Relaxed structures from a DFT study of these cases:
- an N dangling bond (backed by two Si) with added F near the interface of nitrided SiO2 on Si(001)
- an N dangling bond (backed by two Si) near the interface of nitrided SiO2 on Si(001)

They can include metastable forms and reference structures, such as a clean host or a free molecule. Learned potentials proposed many of the starting structures, and made any amorphous part.

A periodic cell (FH5N9O79Si169, charge -1), relaxed in r2SCAN:
263
Lattice="12.1738 0 0 0 12.1738 0 0.1774 0.0424 29.7856" pbc="T T T"
O 0.787 5.738 0.092
O 4.882 9.775 0.158
O 7.213 2.63 0.337
Si 10.684 11.707 0.317
Si 1.587 0.292 0.393
Si 8.773 3.05 0.558
O 1.286 3.389 0.648
Si 4.045 5.355 0.555
Si 10.776 7.855 0.557
Si 6.368 10.331 0.596
Si 5.771 1.972 0.689
Si 3.408 9.262 0.693
Si 8.523 6.97 0.779
Si 0.102 6.321 1.51
Si 9.788 1.248 1.727
Si 1.394 2.203 1.774
Si 10.946 9.854 1.781
Si 8.634 4.944 1.925
Si 3.749 7.277 1.854
Si 7.353 8.63 1.912
Si 6.091 0.035 1.953
Si 4.859 3.682 1.962
Si 2.424 10.922 1.955
Si 11.626 1.841 3.111
Si 10.591 5.438 3.092
Si 1.839 6.744 3.108
Si 8.01 0.611 3.195
Si 6.75 4.329 3.232
Si 5.548 7.912 3.232
Si 9.176 9.277 3.238
Si 0.593 10.295 3.228
Si 3.067 2.969 3.271
Si 4.244 11.64 3.281
Si 9.866 7.324 4.444
Si 0.034 0.019 4.523
Si 7.377 2.463 4.539
Si 11.056 3.65 4.534
Si 2.422 4.886 4.493
Si 6.147 6.117 4.612
Si 1.248 8.5 4.571
Si 4.898 9.759 4.557
Si 8.577 11.027 4.643
Si 3.701 1.235 4.687
Si 9.203 3.081 5.893
Si 0.66 4.278 5.923
Si 4.266 5.492 5.885
Si 8.03 6.731 5.87
Si 11.605 7.919 5.918
Si 3.083 9.135 5.915
Si 6.724 10.378 5.93
Si 1.834 0.615 5.95
Si 5.57 1.857 5.952
Si 10.424 11.615 5.952
Si 6.14 0.02 7.304
Si 9.805 1.27 7.285
Si 1.263 2.467 7.293
Si 4.913 3.692 7.276
Si 8.595 4.912 7.262
Si 0.043 6.105 7.282
Si 3.688 7.308 7.275
Si 7.376 8.541 7.256
Si 11.017 9.757 7.282
Si 2.469 10.954 7.283
Si 7.981 0.633 8.635
Si 3.091 3.074 8.647
Si 6.747 4.321 8.621
Si 10.402 5.521 8.648
Si 5.535 7.922 8.615
Si 9.183 9.158 8.637
Si 4.297 11.582 8.638
Si 11.617 1.874 8.657
Si 1.868 6.715 8.65
Si 0.665 10.343 8.657
Si 0.06 0.02 9.979
Si 3.683 1.237 9.987
Si 7.364 2.476 9.959
Si 11.027 3.712 10.004
Si 2.503 4.909 10.025
Si 6.146 6.132 10.02
Si 9.784 7.342 10.021
Si 1.257 8.522 10.037
Si 4.898 9.741 9.986
Si 8.576 10.978 9.998
Si 5.526 1.865 11.295
Si 9.188 3.105 11.318
Si 6.727 10.356 11.329
Si 10.421 11.581 11.335
Si 1.869 0.616 11.363
Si 0.677 4.3 11.381
Si 4.322 5.555 11.405
Si 7.967 6.733 11.397
Si 11.596 7.941 11.407
Si 3.082 9.137 11.394
Si 6.078 0.022 12.63
Si 9.836 1.275 12.618
Si 1.307 2.457 12.712
Si 4.982 3.689 12.678
Si 8.584 4.885 12.741
Si 7.334 8.566 12.745
Si 2.42 10.954 12.748
Si 12.217 6.106 12.76
Si 3.707 7.37 12.831
Si 10.993 9.79 12.76
Si 7.956 0.676 13.846
Si 11.644 1.832 14.039
Si 3.184 3.072 14.017
Si 4.267 11.574 14.037
Si 6.767 4.268 14.11
Si 10.409 5.436 14.125
Si 9.153 9.2 14.096
Si 1.825 6.75 14.155
Si 5.562 7.997 14.201
Si 0.607 10.371 14.192
Si 8.522 11.152 15.301
Si 3.748 1.245 15.377
Si 7.405 2.374 15.352
Si 2.525 4.856 15.375
Si 9.781 7.309 15.375
Si 12.182 0.068 15.526
Si 11.041 3.587 15.489
Si 6.163 6.064 15.498
Si 1.184 8.549 15.599
Si 4.951 9.903 15.556
Si 5.748 1.303 16.619
Si 1.862 0.924 16.742
Si 9.361 2.432 16.667
Si 0.879 3.884 16.715
Si 4.171 5.843 16.738
Si 7.922 7.001 16.73
Si 6.612 11.245 16.691
Si 10.111 12.194 16.692
Si 3.181 8.92 16.829
Si 11.376 8.1 16.873
H 10.778 9.463 16.907
O 3.701 7.379 16.992
O 7.224 8.508 17.015
O 1.382 2.416 17.27
H 5.578 1.872 17.982
O 0.727 4.898 17.977
O 2.329 12.151 17.977
O 9.011 3.248 18.089
O 4.239 5.221 18.244
N 9.955 11.363 18.233
O 0.404 10.503 18.346
N 7.179 10.829 18.343
N 2.997 9.509 18.443
Si 7.011 9.127 18.525
Si 1.945 10.819 18.857
Si 8.41 6.72 19.026
O 5.543 8.767 19.034
Si 8.467 11.691 19.089
Si 11.194 7.5 19.229
Si 11.208 10.603 19.2
O 8.196 1.125 19.265
O 8.123 8.312 19.404
Si 8.381 2.726 19.498
Si 0.852 5.263 19.55
O 7.151 5.868 19.551
N 9.953 6.236 19.665
O 0.435 6.831 19.702
Si 4.05 8.833 19.671
Si 3.818 5.664 19.761
O 6.908 3.319 19.878
O 3.715 7.259 19.979
N 10.941 9.041 20.031
O 2.351 5.033 20.09
O 11.893 4.393 20.315
O 1.922 11.009 20.414
O 11.323 11.726 20.38
Si 6.55 4.758 20.55
O 8.742 11.181 20.604
Si 10.365 4.832 20.699
O 4.957 4.974 20.693
N 9.408 3.324 20.774
O 4.04 9.75 20.977
Si 10.079 11.686 21.414
O 3.402 0.362 21.556
Si 2.987 10.819 21.747
Si 10.651 9.006 21.763
O 7.358 5.006 21.939
O 9.841 0.915 22.08
O 10.457 5.373 22.249
O 9.286 8.228 22.163
Si 9.334 2.419 22.289
O 10.445 10.494 22.412
O 1.87 9.799 22.51
O 11.865 8.38 22.621
O 5.832 0.677 22.792
Si 4.218 0.415 22.956
O 7.88 2.278 23.008
O 10.426 3.025 23.303
O 3.814 11.043 23.261
Si 7.047 5.612 23.404
Si 10.988 4.517 23.525
O 5.457 5.449 23.479
Si 0.86 9.122 23.497
O 0.416 4.526 23.625
O 7.402 7.18 23.593
Si 8.707 8.151 23.685
Si 6.933 1.221 23.831
O 2.897 5.228 23.976
O 3.798 1.605 24.051
O 8.366 9.612 24.316
O 7.838 12.193 24.399
H 9.693 7.511 24.547
O 1.4 7.918 24.466
O 7.791 4.746 24.556
Si 4.367 5.34 24.631
O 0.264 10.204 24.555
Si 1.575 4.684 24.726
O 10.367 5.008 24.93
O 6.157 1.911 25.113
Si 8.667 11.009 25.089
O 10.219 11.491 25.063
F 5.062 11.518 25.247
Si 4.574 2.303 25.306
O 4.584 3.943 25.424
O 1.841 3.31 25.536
O 4.527 6.691 25.522
Si 8.979 4.574 25.644
Si 11.57 10.88 25.705
O 1.188 5.731 25.883
Si 0.871 7.299 25.856
O 11.46 7.423 26.147
O 9.054 3.066 26.233
O 5.564 9.25 26.204
Si 4.698 10.598 26.462
O 0.293 11.968 26.501
Si 5.242 7.688 26.577
O 3.189 10.053 26.721
O 8.282 10.817 26.657
N 3.739 1.896 26.807
O 8.749 5.533 26.904
O 11.09 9.851 26.857
Si 2.293 2.855 27.023
O 6.649 7.05 26.967
O 1.579 8.016 27.114
O 9.121 8.105 27.183
Si 10.724 8.347 27.244
O 10.774 1.45 27.501
Si 8.138 6.871 27.528
Si 9.379 2.236 27.59
Si 12.222 0.796 27.745
H 7.242 1.332 27.735
O 1.127 1.973 27.675
Si 2.846 8.78 27.688
O 4.971 11.682 27.653
O 4.152 7.806 27.78
N 8.199 1.042 27.895
O 2.394 4.137 28.049
Si 4.208 0.876 28.111
Si 8.425 11.535 28.1
O 11.249 8.033 28.736
O 9.53 3.301 28.828
O 9.854 11.328 28.872
O 2.926 0.489 29.026
O 5.253 1.705 29.031
O 7.333 10.772 29.023
O 8.011 6.703 29.113
H 5.164 5.579 29.205
O 2.551 9.231 29.204
N 0.203 0.093 29.348
Si 2.12 4.643 29.581

A periodic cell (FH5N9O79Si169, charge -1), relaxed in HSE06:
263
Lattice="12.1738 0 0 0 12.1738 0 0.1774 0.0424 29.7856" pbc="T T T"
O 0.724 5.795 0.175
O 4.886 9.858 0.209
Si 10.695 11.767 0.334
Si 1.609 0.324 0.374
O 7.23 2.585 0.39
Si 8.767 3.071 0.594
Si 4.009 5.396 0.591
Si 10.763 7.913 0.601
Si 6.375 10.4 0.628
Si 5.786 1.929 0.713
O 1.252 3.455 0.724
Si 8.486 7.016 0.717
Si 3.427 9.303 0.721
Si 0.058 6.373 1.589
Si 9.803 1.283 1.765
Si 1.405 2.222 1.782
Si 10.931 9.907 1.812
Si 4.857 3.685 1.935
Si 8.607 4.995 1.903
Si 3.747 7.315 1.893
Si 7.352 8.661 1.908
Si 6.103 0.05 2.042
Si 2.415 10.957 1.968
Si 11.646 1.849 3.137
Si 10.552 5.462 3.11
Si 1.835 6.775 3.145
Si 8.034 0.628 3.239
Si 6.74 4.344 3.219
Si 5.559 7.932 3.249
Si 0.593 10.314 3.247
Si 3.083 2.978 3.276
Si 9.166 9.296 3.254
Si 4.233 11.647 3.318
Si 0.037 0.026 4.548
Si 7.382 2.487 4.546
Si 11.054 3.664 4.538
Si 2.428 4.895 4.499
Si 9.854 7.342 4.46
Si 6.146 6.123 4.615
Si 1.246 8.522 4.6
Si 4.897 9.766 4.581
Si 3.701 1.251 4.708
Si 8.58 11.034 4.674
Si 9.209 3.087 5.903
Si 0.663 4.285 5.925
Si 4.269 5.495 5.892
Si 8.026 6.732 5.88
Si 11.6 7.924 5.932
Si 3.087 9.137 5.938
Si 6.723 10.383 5.949
Si 1.838 0.621 5.969
Si 5.579 1.865 5.96
Si 10.432 11.61 5.973
Si 6.143 0.025 7.315
Si 9.806 1.269 7.292
Si 1.261 2.471 7.3
Si 4.917 3.694 7.283
Si 8.6 4.913 7.271
Si 0.046 6.105 7.288
Si 3.69 7.304 7.287
Si 7.373 8.538 7.264
Si 11.019 9.752 7.299
Si 2.475 10.957 7.298
Si 7.988 0.625 8.642
Si 6.754 4.312 8.627
Si 5.538 7.912 8.624
Si 9.182 9.146 8.643
Si 4.305 11.576 8.647
Si 11.62 1.864 8.661
Si 3.096 3.066 8.65
Si 10.409 5.511 8.654
Si 1.872 6.702 8.657
Si 0.672 10.33 8.665
Si 3.687 1.226 9.992
Si 7.371 2.464 9.963
Si 11.031 3.697 10.006
Si 2.509 4.894 10.029
Si 6.152 6.118 10.025
Si 9.786 7.328 10.022
Si 1.262 8.507 10.041
Si 4.904 9.73 9.992
Si 8.579 10.964 10
Si 0.063 12.178 9.98
Si 5.536 1.842 11.296
Si 9.196 3.083 11.322
Si 6.736 10.336 11.332
Si 10.426 11.556 11.332
Si 1.874 0.588 11.36
Si 0.684 4.272 11.378
Si 4.33 5.53 11.406
Si 7.975 6.709 11.4
Si 11.599 7.92 11.403
Si 3.09 9.115 11.392
Si 9.841 1.245 12.614
Si 6.088 12.172 12.634
Si 1.311 2.423 12.705
Si 4.994 3.661 12.675
Si 8.592 4.859 12.744
Si 12.214 6.078 12.746
Si 7.346 8.543 12.742
Si 2.427 10.925 12.746
Si 3.713 7.345 12.825
Si 10.999 9.764 12.757
Si 7.968 0.644 13.852
Si 11.65 1.788 14.031
Si 3.193 3.025 13.999
Si 4.278 11.536 14.033
Si 6.782 4.228 14.109
Si 10.421 5.4 14.125
Si 1.823 6.715 14.129
Si 9.166 9.165 14.096
Si 5.575 7.962 14.188
Si 0.615 10.333 14.188
Si 2.515 4.812 15.329
Si 8.537 11.114 15.302
Si 3.762 1.204 15.371
Si 7.419 2.336 15.363
Si 9.8 7.276 15.375
Si 12.192 0.028 15.522
Si 11.041 3.534 15.476
Si 6.176 6.031 15.481
Si 4.966 9.858 15.544
Si 1.176 8.496 15.586
Si 5.762 1.25 16.613
Si 1.875 0.884 16.733
Si 9.376 2.378 16.68
Si 0.881 3.833 16.682
Si 4.168 5.777 16.677
Si 7.94 6.955 16.72
Si 6.629 11.193 16.689
Si 10.125 12.148 16.696
Si 3.187 8.854 16.782
Si 11.381 8.063 16.892
H 10.809 9.439 16.925
O 3.707 7.314 16.966
O 7.269 8.472 16.999
O 1.397 2.375 17.255
O 0.706 4.864 17.924
H 5.582 1.812 17.976
O 2.349 12.106 17.976
O 9.052 3.176 18.114
O 4.213 5.065 18.144
N 9.978 11.313 18.238
N 7.196 10.77 18.344
N 3.006 9.435 18.415
O 0.44 10.46 18.418
Si 7.032 9.067 18.508
Si 1.992 10.766 18.836
Si 8.407 6.653 19.018
O 5.551 8.686 18.975
Si 8.485 11.635 19.091
Si 11.214 10.561 19.225
O 8.214 1.063 19.262
Si 11.187 7.445 19.255
O 8.112 8.24 19.41
Si 8.4 2.661 19.517
Si 0.825 5.177 19.506
O 7.148 5.781 19.508
Si 4.052 8.636 19.564
Si 3.799 5.485 19.663
N 9.946 6.183 19.671
O 0.422 6.745 19.706
O 3.7 7.08 19.814
O 6.919 3.242 19.868
O 2.327 4.893 20.019
N 10.969 8.998 20.058
O 11.864 4.297 20.244
O 2.082 11.016 20.414
O 11.338 11.691 20.396
Si 6.543 4.683 20.522
O 4.94 4.848 20.614
O 8.771 11.129 20.602
Si 10.365 4.765 20.699
N 9.384 3.282 20.812
O 3.989 9.38 20.974
Si 10.084 11.672 21.426
Si 3.056 10.537 21.642
Si 10.763 9.02 21.808
O 7.307 4.989 21.914
O 9.802 0.895 22.079
O 3.972 11.711 22.147
O 10.53 5.316 22.229
O 9.479 8.174 22.292
Si 9.294 2.393 22.352
O 10.472 10.497 22.43
O 12.1 8.529 22.565
O 2.196 9.811 22.803
O 7.86 2.252 23.098
O 5.668 0.774 23.161
O 10.408 3.004 23.339
F 2.353 0.639 23.413
Si 7.036 5.654 23.363
Si 3.997 0.523 23.523
Si 11.021 4.48 23.535
O 5.45 5.51 23.491
O 7.419 7.224 23.482
O 0.452 4.459 23.635
Si 0.974 9.196 23.616
Si 8.718 8.174 23.733
Si 6.881 1.294 24.03
O 2.934 5.265 24.082
O 3.961 2.1 24.216
O 8.363 9.655 24.307
O 7.82 4.815 24.501
O 7.794 0.063 24.553
O 1.434 7.995 24.596
O 0.3 10.312 24.559
Si 4.409 5.489 24.701
H 9.583 7.526 24.713
Si 1.59 4.676 24.755
O 4.102 11.631 24.806
O 10.386 5.058 24.901
Si 8.652 11.027 25.144
O 10.211 11.485 25.091
O 6.273 2.062 25.382
O 4.568 6.915 25.448
Si 4.716 2.6 25.522
O 1.847 3.355 25.625
Si 8.98 4.692 25.624
O 4.744 4.237 25.67
Si 11.603 10.972 25.725
O 1.095 5.728 25.857
O 5.325 9.521 25.855
Si 0.904 7.299 25.951
Si 4.321 10.795 26.116
O 11.506 7.505 26.235
O 9.072 3.218 26.28
Si 5.27 7.998 26.423
O 0.279 12.111 26.485
O 2.963 10.101 26.719
O 8.307 10.797 26.715
O 8.679 5.728 26.806
O 6.747 7.506 26.803
O 11.228 9.942 26.913
N 3.814 2.143 26.97
Si 2.306 2.968 27.117
O 1.701 7.859 27.227
O 9.227 8.241 27.298
Si 10.82 8.459 27.333
O 4.845 11.799 27.305
H 7.332 1.342 27.387
O 10.826 1.605 27.545
Si 8.133 7.075 27.478
Si 9.397 2.329 27.595
O 4.302 8.046 27.726
Si 2.874 8.825 27.709
Si 12.242 0.889 27.77
N 8.233 1.099 27.784
O 1.199 2.014 27.772
Si 4.217 0.906 28.08
O 2.298 4.27 28.115
Si 8.425 11.608 28.108
O 11.357 8.148 28.816
O 9.502 3.352 28.869
O 9.844 11.426 28.901
O 2.959 0.459 29.015
O 5.337 1.507 29.08
O 7.932 6.809 29.052
O 7.316 10.914 29.067
H 5.08 5.646 29.209
O 2.583 9.23 29.238
N 0.209 0.137 29.356
Si 2.061 4.72 29.657
